Relaxed crystal structures

MgCdFe4O8 (R3m), relaxed in r2SCAN+U:
{"group": "R3m", "cell": {"a": 6.055, "c": 14.875}, "sites": [["Fe", "3a", 0, 0, 0], ["Cd", "3a", 0, 0, 0.2443], ["Mg", "3a", 0, 0, 0.6215], ["Fe", "9b", 0.1642, -0.1642, 0.4563], ["O", "3a", 0, 0, 0.3865], ["O", "9b", 0.1883, -0.1883, 0.197], ["O", "3a", 0, 0, 0.868], ["O", "9b", -0.1738, 0.1738, 0.0434]]}

BaCaFe4O7 (Pna21), relaxed in r2SCAN+U:
{"group": "Pna2_1", "cell": {"a": 11.114, "b": 6.304, "c": 10.38}, "sites": [["Ba", "4a", 0.6589, -0.0028, 0.5], ["Ca", "4a", 0.6664, 0.0079, 0.8752], ["Fe", "4a", 0.0022, -0.0022, 0.9399], ["Fe", "4a", 0.1729, -0.0071, 0.6847], ["Fe", "4a", 0.1075, 0.2563, 0.1912], ["Fe", "4a", 0.9158, 0.2521, 0.686], ["O", "4a", 0.0029, -0.0027, 0.2564], ["O", "4a", 0.5128, -0.0121, 0.2613], ["O", "4a", 0.2527, 0.7973, 0.7984], ["O", "4a", 0.7496, 0.7172, 0.2088], ["O", "4a", 0.153, 0.9474, 0.5006], ["O", "4a", 0.1038, 0.2064, 0.0076], ["O", "4a", 0.9501, 0.2655, 0.5082]]}
